Relaxed structures: P21/m MoTe2(001) on F-43m CdSe(110)

5 cells of MoTe2(001) on 4 of CdSe(110), with [100] along [001]; the film is strained by −1.2% and −3.5% in the plane and +3.9% along its normal. The learned potential PET-MAD placed the film on the substrate, for up to three pairs of terminations. DFT then relaxed up to 6 Å on each side of the interface, with the rest of the substrate held and the rest of the film rigid, and the same atoms of each slab alone.

The interface (44 Cd, 20 Mo, 44 Se and 40 Te atoms), relaxed in r2SCAN+rVV10:
148
Lattice="0 6.1109 0 -17.2843 0 0 0 0 50.4" pbc="T T F"
Se -15.118 1.693 7.233
Se -10.797 1.693 7.233
Se -6.476 1.693 7.233
Se -2.155 1.693 7.233
Cd -17.279 0.479 7.965
Cd -12.958 0.479 7.965
Cd -8.637 0.479 7.965
Cd -4.316 0.479 7.965
Cd -15.119 3.071 9.458
Cd -10.798 3.071 9.458
Cd -6.477 3.071 9.458
Cd -2.156 3.071 9.458
Se -17.281 4.598 9.627
Se -12.96 4.598 9.627
Se -8.639 4.598 9.627
Se -4.318 4.598 9.627
Se -15.119 1.574 11.695
Se -10.798 1.574 11.695
Se -6.477 1.574 11.695
Se -2.156 1.574 11.695
Cd -17.279 0.041 11.784
Cd -12.958 0.041 11.784
Cd -8.637 0.041 11.784
Cd -4.316 0.041 11.784
Cd -15.124 3.055 13.889
Cd -10.803 3.055 13.889
Cd -6.482 3.055 13.889
Cd -2.16 3.055 13.889
Se -12.963 4.583 13.889
Se -8.642 4.583 13.889
Se -4.321 4.583 13.889
Se 0 4.583 13.889
Cd -12.963 0 16.05
Cd -8.642 0 16.05
Cd -4.321 0 16.05
Cd 0 0 16.05
Se -15.124 1.528 16.05
Se -10.803 1.528 16.05
Se -6.482 1.528 16.05
Se -2.16 1.528 16.05
Cd -15.124 3.055 18.211
Cd -10.803 3.055 18.211
Cd -6.482 3.055 18.211
Cd -2.16 3.055 18.211
Se -12.963 4.583 18.211
Se -8.642 4.583 18.211
Se -4.321 4.583 18.211
Se 0 4.583 18.211
Cd -12.963 0 20.371
Cd -8.642 0 20.371
Cd -4.321 0 20.371
Cd 0 0 20.371
Se -15.124 1.528 20.371
Se -10.803 1.528 20.371
Se -6.482 1.528 20.371
Se -2.16 1.528 20.371
Cd -15.124 3.055 22.532
Cd -10.803 3.055 22.532
Cd -6.482 3.055 22.532
Cd -2.16 3.055 22.532
Se -12.963 4.583 22.532
Se -8.642 4.583 22.532
Se -4.321 4.583 22.532
Se 0 4.583 22.532
Cd -17.275 0.022 24.659
Cd -12.966 0.022 24.66
Cd -8.648 0.025 24.654
Cd -4.316 0.025 24.653
Se -6.482 1.543 24.69
Se -2.155 1.547 24.694
Se -15.121 1.557 24.706
Se -10.806 1.551 24.699
Se -17.275 4.593 26.818
Se -12.967 4.596 26.822
Se -8.65 4.586 26.805
Se -4.316 4.584 26.801
Cd -15.118 3.051 26.911
Cd -10.818 3.054 26.896
Cd -6.485 3.059 26.874
Cd -2.144 3.057 26.884
Cd -4.329 0.388 28.548
Cd -12.953 0.38 28.6
Cd -8.627 0.386 28.557
Cd -0.014 0.382 28.587
Se -15.126 1.66 29.121
Se -10.789 1.678 29.114
Se -6.479 1.705 29.107
Se -2.172 1.69 29.108
Te -14.98 4.194 31.806
Te -11.499 4.189 31.827
Te -1.172 4.187 31.842
Te -8.044 4.18 31.873
Te -4.616 4.176 31.883
Te -16.738 1.132 32.415
Te -13.229 1.131 32.4
Te -9.748 1.131 32.471
Te -6.326 1.127 32.54
Te -2.913 1.13 32.503
Mo -9.793 3.549 33.829
Mo -2.874 3.548 33.85
Mo -16.702 3.553 33.789
Mo -13.25 3.555 33.776
Mo -6.336 3.546 33.874
Mo -14.98 5.763 33.989
Mo -11.511 5.756 34.018
Mo -1.153 5.751 34.043
Mo -8.063 5.74 34.089
Mo -4.605 5.735 34.103
Te -14.972 2.055 35.38
Te -11.537 2.054 35.402
Te -1.128 2.054 35.421
Te -8.079 2.053 35.457
Te -4.597 2.053 35.468
Te -16.684 5.131 35.986
Te -13.259 5.135 35.97
Te -9.82 5.128 36.029
Te -2.851 5.129 36.049
Te -6.34 5.129 36.072
Te -16.71 2.032 39.132
Te -13.253 2.032 39.132
Te -9.797 2.032 39.132
Te -6.34 2.032 39.132
Te -2.883 2.032 39.132
Te -14.975 5.069 39.676
Te -11.518 5.069 39.676
Te -8.061 5.069 39.676
Te -4.604 5.069 39.676
Te -1.147 5.069 39.676
Mo -14.979 2.674 41.111
Mo -11.523 2.674 41.111
Mo -8.066 2.674 41.111
Mo -4.609 2.674 41.111
Mo -1.152 2.674 41.111
Mo -16.7 0.449 41.306
Mo -13.243 0.449 41.306
Mo -9.786 0.449 41.306
Mo -6.33 0.449 41.306
Mo -2.873 0.449 41.306
Te -16.7 4.16 42.756
Te -13.243 4.16 42.756
Te -9.786 4.16 42.756
Te -6.329 4.16 42.756
Te -2.872 4.16 42.756
Te -14.969 1.085 43.284
Te -11.512 1.085 43.284
Te -8.055 1.085 43.284
Te -4.598 1.085 43.284
Te -1.141 1.085 43.284

The strained slab of P21/m MoTe2(001) alone (20 Mo and 40 Te atoms), relaxed in r2SCAN+rVV10:
60
Lattice="0 6.1109 0 -17.2843 0 0 0 0 25.6" pbc="T T F"
Te -14.978 4.155 7.091
Te -11.521 4.155 7.091
Te -8.064 4.155 7.091
Te -4.607 4.155 7.091
Te -1.15 4.155 7.091
Te -16.706 1.136 7.655
Te -13.249 1.136 7.654
Te -9.792 1.136 7.655
Te -6.335 1.136 7.654
Te -2.878 1.136 7.654
Mo -16.706 3.541 9.061
Mo -13.249 3.541 9.061
Mo -9.792 3.542 9.061
Mo -6.336 3.541 9.061
Mo -2.879 3.541 9.061
Mo -14.977 5.754 9.266
Mo -11.522 5.754 9.266
Mo -8.063 5.754 9.266
Mo -4.608 5.754 9.266
Mo -1.151 5.754 9.266
Te -14.978 2.049 10.663
Te -11.521 2.049 10.663
Te -8.064 2.049 10.663
Te -4.607 2.049 10.663
Te -1.151 2.049 10.663
Te -16.706 5.13 11.239
Te -13.25 5.129 11.239
Te -9.793 5.13 11.238
Te -6.336 5.129 11.239
Te -2.879 5.129 11.239
Te -16.712 1.54 14.328
Te -13.256 1.54 14.328
Te -9.799 1.54 14.328
Te -6.342 1.54 14.328
Te -2.885 1.54 14.328
Te -14.977 4.577 14.872
Te -11.52 4.577 14.872
Te -8.063 4.577 14.872
Te -4.606 4.577 14.872
Te -1.15 4.577 14.872
Mo -14.982 2.182 16.306
Mo -11.525 2.182 16.306
Mo -8.068 2.182 16.306
Mo -4.611 2.182 16.306
Mo -1.154 2.182 16.306
Mo -16.702 6.068 16.501
Mo -13.245 6.068 16.501
Mo -9.789 6.068 16.501
Mo -6.332 6.068 16.501
Mo -2.875 6.068 16.501
Te -16.702 3.668 17.952
Te -13.245 3.668 17.952
Te -9.788 3.668 17.952
Te -6.331 3.668 17.952
Te -2.874 3.668 17.952
Te -14.971 0.593 18.48
Te -11.514 0.593 18.48
Te -8.057 0.593 18.48
Te -4.6 0.593 18.48
Te -1.143 0.593 18.48

The interface (44 Cd, 20 Mo, 44 Se and 40 Te atoms), relaxed in r2SCAN+rVV10:
148
Lattice="0 6.1109 0 -17.2843 0 0 0 0 50.4" pbc="T T F"
Se -15.118 1.693 7.243
Se -10.797 1.693 7.243
Se -6.476 1.693 7.243
Se -2.155 1.693 7.243
Cd -17.279 0.479 7.975
Cd -12.958 0.479 7.975
Cd -8.637 0.479 7.975
Cd -4.316 0.479 7.975
Cd -15.119 3.071 9.468
Cd -10.798 3.071 9.468
Cd -6.477 3.071 9.468
Cd -2.156 3.071 9.468
Se -17.281 4.598 9.638
Se -12.96 4.598 9.638
Se -8.639 4.598 9.638
Se -4.318 4.598 9.638
Se -15.119 1.574 11.705
Se -10.798 1.574 11.705
Se -6.477 1.574 11.705
Se -2.156 1.574 11.705
Cd -17.279 0.041 11.794
Cd -12.958 0.041 11.794
Cd -8.637 0.041 11.794
Cd -4.316 0.041 11.794
Cd -15.124 3.055 13.9
Cd -10.803 3.055 13.9
Cd -6.482 3.055 13.9
Cd -2.16 3.055 13.9
Se -12.963 4.583 13.9
Se -8.642 4.583 13.9
Se -4.321 4.583 13.9
Se 0 4.583 13.9
Cd -12.963 0 16.06
Cd -8.642 0 16.06
Cd -4.321 0 16.06
Cd 0 0 16.06
Se -15.124 1.528 16.06
Se -10.803 1.528 16.06
Se -6.482 1.528 16.06
Se -2.16 1.528 16.06
Cd -15.124 3.055 18.221
Cd -10.803 3.055 18.221
Cd -6.482 3.055 18.221
Cd -2.16 3.055 18.221
Se -12.963 4.583 18.221
Se -8.642 4.583 18.221
Se -4.321 4.583 18.221
Se 0 4.583 18.221
Cd -12.963 0 20.381
Cd -8.642 0 20.381
Cd -4.321 0 20.381
Cd 0 0 20.381
Se -15.124 1.528 20.381
Se -10.803 1.528 20.381
Se -6.482 1.528 20.381
Se -2.16 1.528 20.381
Cd -15.124 3.055 22.542
Cd -10.803 3.055 22.542
Cd -6.482 3.055 22.542
Cd -2.16 3.055 22.542
Se -12.963 4.583 22.542
Se -8.642 4.583 22.542
Se -4.321 4.583 22.542
Se 0 4.583 22.542
Cd -17.281 0.025 24.663
Cd -12.963 0.02 24.671
Cd -8.655 0.023 24.668
Cd -4.33 0.025 24.662
Se -6.492 1.546 24.702
Se -2.164 1.541 24.696
Se -15.122 1.551 24.708
Se -10.81 1.556 24.714
Se -12.968 4.596 26.835
Se -8.661 4.592 26.826
Se -4.336 4.584 26.81
Se -0.001 4.585 26.813
Cd -15.117 3.054 26.904
Cd -10.818 3.051 26.919
Cd -6.508 3.057 26.889
Cd -2.166 3.059 26.877
Cd -12.983 0.382 28.612
Cd -8.64 0.383 28.594
Cd -4.327 0.39 28.556
Cd -0.026 0.386 28.565
Se -15.147 1.679 29.124
Se -10.811 1.665 29.132
Se -6.485 1.694 29.116
Se -2.175 1.706 29.109
Te -14.464 4.219 31.824
Te -10.98 4.222 31.806
Te -7.505 4.216 31.844
Te -4.063 4.207 31.887
Te -0.634 4.21 31.873
Te -12.731 1.16 32.396
Te -9.223 1.16 32.42
Te -16.215 1.161 32.472
Te -5.766 1.16 32.51
Te -2.354 1.158 32.545
Mo -16.169 3.58 33.829
Mo -12.714 3.583 33.775
Mo -9.259 3.583 33.791
Mo -5.805 3.578 33.854
Mo -2.342 3.577 33.877
Mo -14.448 5.786 34.017
Mo -10.985 5.792 33.99
Mo -7.524 5.779 34.047
Mo -4.072 5.765 34.108
Mo -0.618 5.77 34.09
Te -14.425 2.082 35.401
Te -10.991 2.082 35.379
Te -7.551 2.082 35.424
Te -4.081 2.082 35.471
Te -0.599 2.082 35.458
Te -16.141 5.16 36.027
Te -12.704 5.161 35.971
Te -9.281 5.161 35.987
Te -5.827 5.158 36.054
Te -2.337 5.158 36.077
Te -16.174 2.045 39.129
Te -12.717 2.045 39.129
Te -9.26 2.045 39.129
Te -5.803 2.045 39.129
Te -2.346 2.045 39.129
Te -14.451 5.08 39.677
Te -10.994 5.08 39.677
Te -7.538 5.08 39.677
Te -4.081 5.08 39.677
Te -0.624 5.08 39.677
Mo -14.447 2.68 41.111
Mo -10.99 2.68 41.111
Mo -7.533 2.68 41.111
Mo -4.076 2.68 41.111
Mo -0.62 2.68 41.111
Mo -16.172 0.454 41.309
Mo -12.715 0.454 41.309
Mo -9.258 0.454 41.309
Mo -5.802 0.454 41.309
Mo -2.345 0.454 41.309
Te -16.174 4.17 42.756
Te -12.717 4.17 42.756
Te -9.26 4.17 42.756
Te -5.803 4.17 42.756
Te -2.346 4.17 42.756
Te -14.444 1.091 43.286
Te -10.988 1.091 43.286
Te -7.531 1.091 43.286
Te -4.074 1.091 43.286
Te -0.617 1.091 43.286

The strained slab of P21/m MoTe2(001) alone (20 Mo and 40 Te atoms), relaxed in r2SCAN+rVV10:
60
Lattice="0 6.1109 0 -17.2843 0 0 0 0 25.6" pbc="T T F"
Te -14.46 4.246 7.091
Te -11.004 4.246 7.089
Te -7.547 4.245 7.091
Te -4.09 4.247 7.089
Te -0.634 4.245 7.091
Te -16.189 1.227 7.653
Te -12.732 1.226 7.656
Te -9.276 1.227 7.654
Te -5.818 1.227 7.654
Te -2.362 1.226 7.656
Mo -16.189 3.632 9.061
Mo -12.731 3.632 9.06
Mo -9.277 3.632 9.061
Mo -5.816 3.632 9.061
Mo -2.364 3.632 9.061
Mo -14.465 5.844 9.266
Mo -11.002 5.844 9.265
Mo -7.547 5.844 9.266
Mo -4.093 5.844 9.265
Mo -0.63 5.844 9.266
Te -14.461 2.139 10.662
Te -11.004 2.139 10.663
Te -7.547 2.139 10.661
Te -4.09 2.139 10.663
Te -0.633 2.139 10.662
Te -16.189 5.218 11.241
Te -12.733 5.221 11.237
Te -9.275 5.219 11.239
Te -5.82 5.22 11.239
Te -2.362 5.221 11.238
Te -16.186 1.648 14.326
Te -12.729 1.648 14.326
Te -9.272 1.648 14.326
Te -5.816 1.648 14.326
Te -2.359 1.648 14.326
Te -14.464 4.684 14.875
Te -11.007 4.684 14.875
Te -7.55 4.684 14.875
Te -4.093 4.684 14.875
Te -0.636 4.684 14.875
Mo -14.459 2.283 16.308
Mo -11.002 2.283 16.308
Mo -7.546 2.283 16.308
Mo -4.089 2.283 16.308
Mo -0.632 2.283 16.308
Mo -16.184 0.057 16.506
Mo -12.728 0.057 16.506
Mo -9.271 0.057 16.506
Mo -5.814 0.057 16.506
Mo -2.357 0.057 16.506
Te -16.186 3.773 17.954
Te -12.729 3.773 17.954
Te -9.272 3.773 17.954
Te -5.815 3.773 17.954
Te -2.358 3.773 17.954
Te -14.457 0.694 18.484
Te -11 0.694 18.484
Te -7.543 0.694 18.484
Te -4.086 0.694 18.484
Te -0.629 0.694 18.484
